Relaxed structures from a DFT study of CH3C(C)CHC(CH3)CHO adsorbed on Ru(10-11)

They can include metastable forms and reference structures, such as a clean host or a free molecule. Learned potentials proposed many of the starting structures, and made any amorphous part.

A slab (C7H8ORu56), relaxed in rev-vdW-DF2 with the first 28 atoms held:
72
Lattice="9.7555 0 0 -4.8777 9.4871 0 0 0 25" pbc="T T F"
Ru 3.493 0 6
Ru 8.371 1.355 6
Ru 3.493 2.711 6
Ru -1.385 4.066 6
Ru 3.493 5.421 6
Ru -1.385 6.777 6
Ru 3.493 8.132 6
Ru 0.866 0 6.343
Ru 5.743 1.355 6.343
Ru 0.866 2.711 6.343
Ru 5.744 4.066 6.343
Ru 0.866 5.421 6.343
Ru 5.744 6.777 6.343
Ru 0.866 8.132 6.343
Ru 7.241 0 8.058
Ru 2.363 1.355 8.058
Ru 7.241 2.711 8.058
Ru 2.363 4.066 8.058
Ru -2.515 5.421 8.058
Ru 2.363 6.777 8.058
Ru -2.515 8.132 8.058
Ru 4.614 0 8.401
Ru -0.264 1.355 8.401
Ru 4.614 2.711 8.401
Ru -0.264 4.066 8.401
Ru 4.614 5.421 8.401
Ru -0.264 6.777 8.401
Ru 4.614 8.132 8.401
Ru 6.111 1.36 10.132
Ru 1.22 2.712 10.136
Ru 1.222 5.426 10.15
Ru 6.109 6.784 10.133
Ru 1.233 0.008 10.168
Ru 6.098 4.079 10.151
Ru 1.224 8.123 10.154
Ru 8.347 0.002 10.457
Ru 3.491 1.349 10.49
Ru 8.36 2.706 10.495
Ru 3.462 4.078 10.48
Ru -1.4 5.426 10.484
Ru 3.49 6.77 10.479
Ru -1.4 8.14 10.472
Ru 4.975 2.747 12.132
Ru 0.125 4.057 12.144
Ru 5.046 5.44 12.144
Ru 5.047 0.015 12.191
Ru 0.113 1.304 12.249
Ru 0.121 6.753 12.157
Ru 5.035 8.145 12.157
Ru 7.242 1.485 12.444
Ru 2.306 2.708 12.418
Ru 7.213 4.075 12.42
Ru 2.36 5.373 12.418
Ru 2.374 0.028 12.458
Ru -2.528 6.789 12.524
Ru 2.42 8.044 12.507
C 8.43 0.148 13.389
O -0.938 7.31 13.911
C -0.787 8.685 14.01
C 0.507 9.302 14.328
C 1.689 8.418 14.535
C 3.092 8.795 14.476
H -1.672 9.179 14.502
H 4.47 1.7 14.941
H 5.076 8.109 15.016
H 6.243 1.679 15.074
H 1.489 7.523 15.14
C 5.335 1.067 15.191
C 4.058 8.136 15.431
H 3.746 7.109 15.671
H 5.264 0.771 16.255
H 4.082 8.715 16.37

A slab (C7H8ORu56), relaxed in rev-vdW-DF2 with the first 28 atoms held:
72
Lattice="9.7555 0 0 -4.8777 9.4871 0 0 0 25" pbc="T T F"
Ru 3.493 0 6
Ru 8.371 1.355 6
Ru 3.493 2.711 6
Ru -1.385 4.066 6
Ru 3.493 5.421 6
Ru -1.385 6.777 6
Ru 3.493 8.132 6
Ru 0.866 0 6.343
Ru 5.743 1.355 6.343
Ru 0.866 2.711 6.343
Ru 5.744 4.066 6.343
Ru 0.866 5.421 6.343
Ru 5.744 6.777 6.343
Ru 0.866 8.132 6.343
Ru 7.241 0 8.058
Ru 2.363 1.355 8.058
Ru 7.241 2.711 8.058
Ru 2.363 4.066 8.058
Ru -2.515 5.421 8.058
Ru 2.363 6.777 8.058
Ru -2.515 8.132 8.058
Ru 4.614 0 8.401
Ru -0.264 1.355 8.401
Ru 4.614 2.711 8.401
Ru -0.264 4.066 8.401
Ru 4.614 5.421 8.401
Ru -0.264 6.777 8.401
Ru 4.614 8.132 8.401
Ru 1.226 2.715 10.143
Ru 1.218 5.436 10.149
Ru 6.116 6.77 10.11
Ru 1.221 8.147 10.148
Ru -3.643 9.486 10.149
Ru 6.105 1.365 10.156
Ru 6.085 4.054 10.157
Ru 8.369 0.019 10.475
Ru 3.466 1.366 10.464
Ru 8.363 2.706 10.494
Ru 3.468 4.069 10.498
Ru -1.411 5.411 10.483
Ru 3.477 6.795 10.481
Ru -1.4 8.124 10.46
Ru 0.14 4.11 12.135
Ru 5.003 5.427 12.133
Ru 0.134 6.801 12.14
Ru 0.145 9.462 12.117
Ru 4.989 2.699 12.208
Ru 4.999 8.109 12.179
Ru 0.163 1.394 12.278
Ru 7.224 1.376 12.445
Ru 7.21 4.074 12.416
Ru 2.334 5.469 12.419
Ru -2.557 6.759 12.406
Ru 2.35 2.856 12.487
Ru 2.385 8.133 12.516
Ru -2.437 9.401 12.494
C 3.89 9.356 13.369
O 3.593 2.191 13.977
C 3.339 0.856 14.241
C 9.2 0.845 14.336
C 0.842 1.243 14.413
C 2.01 0.335 14.533
H 4.191 0.348 14.719
H 7.169 1.498 14.865
H 0.981 2.224 14.894
C 8.21 1.548 15.242
H -3.875 8.048 15.274
H -1.277 2.604 15.393
H -2.1 7.991 15.41
C -2.979 8.649 15.487
H 8.214 1.041 16.225
H -3.048 9.014 16.529

A slab (C7H8ORu56), relaxed in rev-vdW-DF2 with the first 28 atoms held:
72
Lattice="9.7555 0 0 -4.8777 9.4871 0 0 0 25" pbc="T T F"
Ru 3.493 0 6
Ru 8.371 1.355 6
Ru 3.493 2.711 6
Ru -1.385 4.066 6
Ru 3.493 5.421 6
Ru -1.385 6.777 6
Ru 3.493 8.132 6
Ru 0.866 0 6.343
Ru 5.743 1.355 6.343
Ru 0.866 2.711 6.343
Ru 5.744 4.066 6.343
Ru 0.866 5.421 6.343
Ru 5.744 6.777 6.343
Ru 0.866 8.132 6.343
Ru 7.241 0 8.058
Ru 2.363 1.355 8.058
Ru 7.241 2.711 8.058
Ru 2.363 4.066 8.058
Ru -2.515 5.421 8.058
Ru 2.363 6.777 8.058
Ru -2.515 8.132 8.058
Ru 4.614 0 8.401
Ru -0.264 1.355 8.401
Ru 4.614 2.711 8.401
Ru -0.264 4.066 8.401
Ru 4.614 5.421 8.401
Ru -0.264 6.777 8.401
Ru 4.614 8.132 8.401
Ru 6.109 4.069 10.129
Ru 1.218 5.423 10.129
Ru 1.219 8.134 10.149
Ru 1.234 0.004 10.151
Ru 6.111 1.35 10.156
Ru 1.244 2.729 10.178
Ru 6.089 6.784 10.15
Ru 8.356 2.72 10.45
Ru 3.478 1.357 10.475
Ru 3.495 4.048 10.493
Ru -1.402 5.425 10.486
Ru 3.465 6.779 10.482
Ru -1.405 8.142 10.489
Ru 3.481 9.474 10.469
Ru 0.139 1.378 12.135
Ru 4.987 5.448 12.141
Ru 0.124 6.778 12.143
Ru 5.017 8.139 12.137
Ru 5.073 2.702 12.212
Ru 0.119 4.012 12.231
Ru 0.128 9.45 12.171
Ru 7.237 4.197 12.441
Ru 2.309 5.41 12.41
Ru -2.549 6.806 12.419
Ru 2.367 8.08 12.422
Ru 7.324 1.276 12.516
Ru 2.395 2.792 12.506
Ru -2.555 9.463 12.484
C -1.292 2.902 13.373
C 4.42 1.366 13.821
H 4.793 0.26 14.019
O 3.053 1.444 13.969
C 5.401 2.328 14.341
C 8.073 2.072 14.484
C 6.707 1.627 14.596
H 0.358 1.535 14.995
H 3.998 3.825 15.06
H 6.599 0.752 15.256
C 4.99 3.419 15.306
H 5.713 4.247 15.292
C -0.655 1.478 15.419
H 8.871 0.428 15.655
H 4.958 3.008 16.332
H -0.664 2.05 16.363

A slab (C7H8ORu56), relaxed in rev-vdW-DF2 with the first 28 atoms held:
72
Lattice="9.7555 0 0 -4.8777 9.4871 0 0 0 25" pbc="T T F"
Ru 3.493 0 6
Ru 8.371 1.355 6
Ru 3.493 2.711 6
Ru -1.385 4.066 6
Ru 3.493 5.421 6
Ru -1.385 6.777 6
Ru 3.493 8.132 6
Ru 0.866 0 6.343
Ru 5.743 1.355 6.343
Ru 0.866 2.711 6.343
Ru 5.744 4.066 6.343
Ru 0.866 5.421 6.343
Ru 5.744 6.777 6.343
Ru 0.866 8.132 6.343
Ru 7.241 0 8.058
Ru 2.363 1.355 8.058
Ru 7.241 2.711 8.058
Ru 2.363 4.066 8.058
Ru -2.515 5.421 8.058
Ru 2.363 6.777 8.058
Ru -2.515 8.132 8.058
Ru 4.614 0 8.401
Ru -0.264 1.355 8.401
Ru 4.614 2.711 8.401
Ru -0.264 4.066 8.401
Ru 4.614 5.421 8.401
Ru -0.264 6.777 8.401
Ru 4.614 8.132 8.401
Ru 1.214 0.014 10.145
Ru 6.12 1.357 10.137
Ru 1.226 2.722 10.131
Ru 6.11 4.072 10.148
Ru 1.212 5.418 10.146
Ru 6.106 6.787 10.125
Ru 1.213 8.138 10.154
Ru 8.341 0.004 10.496
Ru 3.501 1.369 10.485
Ru 8.328 2.711 10.495
Ru 3.492 4.077 10.453
Ru -1.412 5.42 10.497
Ru 3.473 6.784 10.487
Ru -1.412 8.139 10.482
Ru 0.148 1.358 12.125
Ru 0.148 4.065 12.136
Ru 0.133 6.761 12.144
Ru 4.997 8.159 12.138
Ru 0.152 9.476 12.142
Ru 5.018 2.731 12.171
Ru 4.995 5.448 12.155
Ru 2.346 0.012 12.413
Ru 2.344 2.689 12.449
Ru -2.536 6.844 12.404
Ru 2.332 8.104 12.424
Ru 7.28 1.34 12.524
Ru 2.371 5.436 12.49
Ru 7.306 4.142 12.614
C 3.756 4.027 13.291
C 4.727 3.514 14.235
C 5.872 4.441 14.424
O 7.277 1.716 14.483
C 7.871 2.907 14.556
H 5.567 5.48 14.644
H -0.797 2.882 14.746
C 7.226 4.162 14.812
H 3.489 1.94 15.048
H -2.037 6.241 15.18
C 4.381 2.523 15.322
H -0.656 5.127 15.326
H 5.214 1.832 15.511
C -1.734 5.234 15.515
H 4.165 3.071 16.258
H -1.906 5.174 16.605

A slab (C7H8ORu56), relaxed in rev-vdW-DF2 with the first 28 atoms held:
72
Lattice="9.7555 0 0 -4.8777 9.4871 0 0 0 25" pbc="T T F"
Ru 3.493 0 6
Ru 8.371 1.355 6
Ru 3.493 2.711 6
Ru -1.385 4.066 6
Ru 3.493 5.421 6
Ru -1.385 6.777 6
Ru 3.493 8.132 6
Ru 0.866 0 6.343
Ru 5.743 1.355 6.343
Ru 0.866 2.711 6.343
Ru 5.744 4.066 6.343
Ru 0.866 5.421 6.343
Ru 5.744 6.777 6.343
Ru 0.866 8.132 6.343
Ru 7.241 0 8.058
Ru 2.363 1.355 8.058
Ru 7.241 2.711 8.058
Ru 2.363 4.066 8.058
Ru -2.515 5.421 8.058
Ru 2.363 6.777 8.058
Ru -2.515 8.132 8.058
Ru 4.614 0 8.401
Ru -0.264 1.355 8.401
Ru 4.614 2.711 8.401
Ru -0.264 4.066 8.401
Ru 4.614 5.421 8.401
Ru -0.264 6.777 8.401
Ru 4.614 8.132 8.401
Ru 6.107 1.352 10.117
Ru 6.096 4.064 10.122
Ru 6.119 6.794 10.132
Ru 1.205 8.125 10.147
Ru 1.212 0.012 10.158
Ru 1.211 2.727 10.16
Ru 1.221 5.422 10.152
Ru 8.345 0.002 10.483
Ru 3.469 1.356 10.493
Ru -1.401 2.726 10.497
Ru 3.475 4.062 10.45
Ru -1.421 5.425 10.482
Ru 3.48 6.77 10.482
Ru -1.401 8.131 10.503
Ru 0.148 1.384 12.149
Ru 4.992 8.161 12.141
Ru 0.125 9.475 12.136
Ru 4.988 2.692 12.151
Ru 0.129 4.083 12.195
Ru 5.021 5.428 12.158
Ru 0.138 6.767 12.21
Ru 2.333 0.012 12.43
Ru 7.208 1.307 12.403
Ru 2.35 8.126 12.414
Ru 2.396 2.724 12.514
Ru 7.245 3.993 12.544
Ru 2.402 5.432 12.47
Ru -2.533 6.846 12.455
C 3.874 4.109 13.338
O -0.354 5.497 13.889
C -1.73 5.435 14.002
C 4.864 4.716 14.225
H -2.209 6.455 14.329
C 6.087 3.882 14.465
C 7.461 4.254 14.676
H 5.859 2.876 14.853
H 3.584 6.274 15.028
H -0.356 3.439 15.206
C 4.499 5.724 15.296
H 5.304 6.459 15.45
H 8.026 2.326 15.453
C -1.406 3.376 15.517
H 4.328 5.2 16.255
H -1.476 3.689 16.574
